Relaxed structures: Fd-3m ZnRh2O4(100) on C2/m Ga2O3(100)

1 cell of ZnRh2O4(100) on 2 of Ga2O3(100), with [01-1] along [001]; the film is strained by +1.1% and −3.5% in the plane and +1.4% along its normal. The learned potential PET-MAD placed the film on the substrate, for up to three pairs of terminations. DFT then relaxed up to 6 Å on each side of the interface, with the rest of the substrate held and the rest of the film rigid, and the same atoms of each slab alone.

The interface (32 Ga, 92 O, 22 Rh and 11 Zn atoms), relaxed in r2SCAN+rVV10:
157
Lattice="0 5.807 0 -6.0793 0 0 0 0 61.44" pbc="T T F"
O -4.562 1.219 6.796
O -1.522 1.219 6.796
O -4.56 4.522 6.814
O -1.52 4.522 6.814
Ga -3.042 5.777 7.073
Ga -0.002 5.777 7.073
Ga -4.56 2.866 7.674
Ga -1.52 2.866 7.674
O -3.04 2.854 8.736
O 0 2.854 8.736
O -3.04 5.8 8.964
O 0 5.8 8.964
Ga -4.559 5.769 9.978
Ga -1.52 5.769 9.978
Ga -3.042 2.958 10.684
Ga -0.002 2.958 10.684
O -4.561 4.153 10.819
O -1.522 4.153 10.819
O -4.561 1.573 10.889
O -1.521 1.573 10.889
O -3.04 2.749 12.708
O 0 2.749 12.708
O -3.04 0.141 12.796
O 0 0.141 12.796
Ga -4.559 1.353 12.876
Ga -1.52 1.353 12.876
Ga -3.04 4.341 13.683
Ga 0 4.341 13.683
O -4.559 4.299 14.722
O -1.52 4.299 14.722
O -4.559 1.485 14.806
O -1.52 1.485 14.806
Ga -3.04 1.442 15.845
Ga 0 1.442 15.845
Ga -4.559 4.431 16.652
Ga -1.52 4.431 16.652
O -3.04 5.643 16.733
O 0 5.643 16.733
O -3.04 3.035 16.821
O 0 3.035 16.821
O -4.559 4.206 18.649
O -1.52 4.206 18.649
O -4.559 1.599 18.737
O -1.52 1.599 18.737
Ga -3.04 2.811 18.817
Ga 0 2.811 18.817
Ga -4.559 5.799 19.625
Ga -1.52 5.799 19.625
O -3.04 2.943 20.747
O 0 2.943 20.747
O -3.04 5.756 20.664
O 0 5.756 20.664
Ga -4.559 2.9 21.786
Ga -1.52 2.9 21.786
Ga -3.04 0.081 22.594
Ga 0 0.081 22.594
O -4.559 1.293 22.674
O -1.52 1.293 22.674
O -4.559 4.492 22.762
O -1.52 4.492 22.762
O -6.069 5.668 24.585
O -3.048 5.666 24.584
O -6.069 3.076 24.673
O -3.049 3.067 24.66
Ga -4.556 4.281 24.766
Ga -1.523 4.265 24.752
Ga -6.049 1.462 25.531
Ga -3.06 1.459 25.531
O -1.514 1.429 26.508
O -4.555 1.429 26.601
O -4.554 4.399 26.718
O -1.534 4.391 26.673
Ga -0.021 4.308 27.7
Ga -3.026 4.426 27.766
Ga -1.546 1.51 28.385
O -2.986 0.243 28.631
Ga -4.494 1.542 28.562
O -0.028 2.685 28.561
O -0.08 0.1 28.702
O -3 2.805 28.665
O -4.722 1.308 30.481
Rh -5.989 5.699 30.718
O -0.987 4.217 30.917
Zn -4.162 2.298 31.926
O -5.795 5.492 32.746
Rh -1.13 1.075 32.824
Rh -1.169 4.049 32.776
O -5.813 2.589 32.945
O -2.58 2.577 32.904
O -2.532 5.473 32.851
Zn -4.143 5.477 33.885
O -1.228 1.262 34.86
O -1.225 3.944 34.875
Rh -5.78 2.6 34.972
Rh -2.736 2.596 34.966
O -4.263 1.24 35.077
O -4.263 3.938 35.088
Zn -1.23 5.492 36.071
O -5.693 2.601 37.012
O -2.845 2.601 37.012
Rh -4.269 1.149 37.12
Rh -4.269 4.053 37.12
O -5.694 5.504 37.229
O -2.844 5.504 37.229
Zn -1.229 2.601 38.166
O -4.269 1.056 39.169
O -4.269 4.145 39.169
Rh -5.789 5.504 39.277
Rh -2.749 5.504 39.277
O -1.229 1.057 39.384
O -1.229 4.145 39.384
Zn -4.269 2.601 40.386
O -5.885 5.504 41.325
O -2.653 5.504 41.325
Rh -1.229 1.15 41.433
Rh -1.229 4.052 41.433
O -5.883 2.601 41.542
O -2.654 2.601 41.541
Zn -4.269 5.504 42.479
O -1.229 1.242 43.481
O -1.229 3.96 43.482
Rh -5.788 2.601 43.59
Rh -2.749 2.601 43.59
O -4.269 1.241 43.697
O -4.269 3.96 43.697
Zn -1.229 5.504 44.699
O -5.693 2.601 45.638
O -2.845 2.601 45.637
Rh -4.269 1.149 45.746
Rh -4.269 4.053 45.746
O -5.694 5.504 45.854
O -2.844 5.504 45.854
Zn -1.229 2.601 46.792
O -4.269 1.056 47.794
O -4.269 4.145 47.794
Rh -5.789 5.504 47.902
Rh -2.749 5.504 47.902
O -1.229 1.057 48.009
O -1.229 4.145 48.01
Zn -4.281 2.599 49.021
O -5.901 5.501 49.938
O -2.655 5.5 49.941
Rh -1.229 1.147 50.053
O -2.63 2.604 50.15
Rh -1.232 4.047 50.063
O -5.897 2.605 50.153
Zn -4.293 5.354 51.065
O -1.24 1.197 52.078
O -1.25 3.885 52.138
Rh -2.809 2.523 52.206
O -4.274 3.861 52.23
O -4.258 1.171 52.253
Rh -5.768 2.541 52.251
Zn -1.558 5.428 53.189
O -5.483 2.254 54.123
Rh -3.956 1.239 54.249
O -2.56 0.105 54.644

The strained slab of Fd-3m ZnRh2O4(100) alone (44 O, 22 Rh and 11 Zn atoms), relaxed in r2SCAN+rVV10:
77
Lattice="0 5.807 0 -6.0793 0 0 0 0 38.4" pbc="T T F"
O -4.754 1.332 7.117
Rh -5.958 5.773 7.42
O -0.944 4.265 7.563
Zn -4.126 2.238 8.586
Rh -1.138 4.049 9.435
O -5.753 5.509 9.39
Rh -1.098 1.085 9.509
O -2.508 5.486 9.491
O -5.777 2.593 9.627
O -2.549 2.577 9.577
Zn -4.081 5.483 10.565
O -1.211 1.268 11.542
O -1.205 3.951 11.544
Rh -5.761 2.606 11.649
Rh -2.717 2.603 11.641
O -4.243 1.244 11.753
O -4.246 3.948 11.761
Zn -1.213 5.492 12.75
O -5.676 2.604 13.689
O -2.828 2.604 13.689
Rh -4.252 1.152 13.797
Rh -4.252 4.056 13.797
O -5.677 5.507 13.906
O -2.826 5.507 13.906
Zn -1.212 2.604 14.844
O -4.251 1.059 15.846
O -4.251 4.148 15.846
Rh -5.771 5.507 15.954
Rh -2.732 5.507 15.954
O -1.212 1.06 16.061
O -1.212 4.148 16.061
Zn -4.252 2.604 17.063
O -5.867 5.507 18.002
O -2.636 5.507 18.002
Rh -1.212 1.153 18.11
Rh -1.212 4.055 18.11
O -5.866 2.604 18.219
O -2.637 2.604 18.219
Zn -4.252 5.507 19.156
O -1.212 1.245 20.159
O -1.212 3.963 20.159
Rh -5.771 2.604 20.267
Rh -2.732 2.604 20.267
O -4.251 1.244 20.374
O -4.252 3.963 20.374
Zn -1.212 5.507 21.376
O -5.676 2.604 22.315
O -2.828 2.604 22.314
Rh -4.252 1.152 22.423
Rh -4.252 4.056 22.423
O -5.677 5.507 22.531
O -2.826 5.507 22.532
Zn -1.212 2.604 23.469
O -4.251 1.059 24.471
O -4.251 4.148 24.471
Rh -5.771 5.507 24.579
Rh -2.732 5.507 24.579
O -1.212 1.06 24.686
O -1.212 4.148 24.687
Zn -4.263 2.602 25.698
O -5.883 5.504 26.615
O -2.638 5.503 26.618
Rh -1.212 1.15 26.73
Rh -1.215 4.05 26.74
O -5.879 2.608 26.83
O -2.613 2.607 26.827
Zn -4.275 5.357 27.742
O -1.223 1.2 28.755
O -1.233 3.888 28.815
O -4.241 1.175 28.93
Rh -5.75 2.544 28.928
Rh -2.792 2.526 28.884
O -4.256 3.864 28.907
Zn -1.541 5.431 29.866
O -5.465 2.257 30.8
Rh -3.938 1.242 30.926
O -2.543 0.108 31.321
